Relaxed surfaces of NbPO5 (P-1)

Miller indices refer to the conventional cell with roughly a = 5.0 Å, b = 5.0 Å, c = 7.5 Å, alpha = 106.3°, beta = 76.8°, gamma = 78.7°. A slab's termination, or an adsorbate's site, needn't be the most stable one. Unless it was free, the lattice is the bulk crystal's, which may come from another functional.

A (110) slab (6 Nb, 30 O and 6 P atoms), relaxed in r2SCAN:
42
Lattice="6.3799 0 0 -3.051 7.0519 0 0 0 26.3205" pbc="T T F"
O 3.467 3.62 7.942
O 0.352 6.952 7.97
O 1.493 1.739 8.57
O 5.407 1.694 8.624
Nb 3.447 1.656 8.82
O 0.241 3.859 8.836
P 0.264 2.385 9.214
P 3.477 4.467 9.236
O -1.698 5.449 9.342
O 2.244 5.406 9.381
Nb 0.282 5.777 9.468
O 3.383 0.565 10.322
O 3.493 3.311 10.263
O 0.301 2.207 10.724
O 0.244 5.21 11.381
O -2.828 6.845 12.005
Nb 0.277 1.617 12.669
O 2.242 1.741 12.841
O 4.699 1.831 12.77
P 0.29 5.049 12.905
O 3.417 3.952 13.105
O 0.338 3.56 13.216
P 3.465 2.463 13.416
O 1.513 5.771 13.479
O -0.944 5.681 13.55
Nb 3.478 5.895 13.651
O 0.203 0.667 14.315
O 3.511 2.302 14.94
O 3.453 5.305 15.597
O 0.372 6.947 15.999
O 0.262 4.201 16.057
Nb 3.473 1.735 16.852
O 1.511 2.107 16.939
O 5.452 2.063 16.979
P 0.277 3.046 17.085
P 3.491 5.127 17.106
O 3.513 3.653 17.485
Nb 0.308 5.856 17.5
O -1.652 5.818 17.696
O 2.261 5.774 17.751
O 3.403 0.56 18.351
O 0.288 3.892 18.378
